Relaxed point defects in Ba3Zr2Y2Si16N28 (Cmm2)

Each is one defect in a periodic cell, named by the atoms that it adds and removes. Nearby atoms may have rearranged, and its site needn't be the most stable one. Unless it was free, the lattice is the bulk crystal's, which may come from another functional.

One interstitial He atom (Ba3HeN28Si16Y2Zr2), relaxed in r2SCAN with the lattice free:
52
Lattice="0.0002 0 -8.4497 -5.9918 -5.9849 0.0001 0 11.9698 0" pbc="T T T"
N -5.989 -0.001 -8.448
N -2.982 -0.001 -8.37
Ba -2.993 2.991 -8.409
N -5.989 5.984 -8.443
N -3.004 5.984 -8.37
Ba -2.993 8.976 -8.409
Si -4.39 -0.001 -7.321
Si -1.581 -0.001 -7.326
Si -4.405 5.984 -7.326
Si -1.596 5.984 -7.321
N -4.329 -1.402 -6.367
N -4.329 1.4 -6.367
N -1.658 4.583 -6.367
N -1.658 7.385 -6.367
Y -5.989 -2.917 -6.264
N -1.592 -1.387 -6.319
N -1.592 1.385 -6.319
Y -5.989 2.915 -6.264
N -4.394 4.598 -6.318
N -4.394 7.37 -6.318
Si -2.994 -1.398 -5.318
Si -2.994 1.395 -5.318
Si -2.993 4.587 -5.318
Si -2.993 7.38 -5.318
N -2.943 -0.001 -4.291
N -3.044 5.984 -4.291
He -5.987 -0.001 -4.206
N -2.993 2.991 -4.197
Ba -5.989 5.984 -4.228
N -2.993 8.976 -4.197
N -5.989 -3.052 -4
N -5.989 3.049 -4
Si -4.565 -2.99 -3.082
Si -4.565 2.987 -3.082
Si -1.421 2.995 -3.082
Si -1.421 8.972 -3.082
N -4.547 -4.432 -2.087
N -4.537 -1.588 -2.064
Zr -3.058 -0.001 -2.138
N -4.537 1.586 -2.064
N -1.439 1.553 -2.087
N -4.547 4.43 -2.087
N -1.449 4.397 -2.064
Zr -2.928 5.984 -2.138
N -1.449 7.571 -2.064
N -1.439 10.415 -2.087
Si -5.989 -4.421 -1.104
Si -5.989 -1.566 -1.116
Si -5.989 1.563 -1.116
Si -5.989 4.418 -1.104
N -5.989 -2.993 -0.159
N -5.989 2.991 -0.159
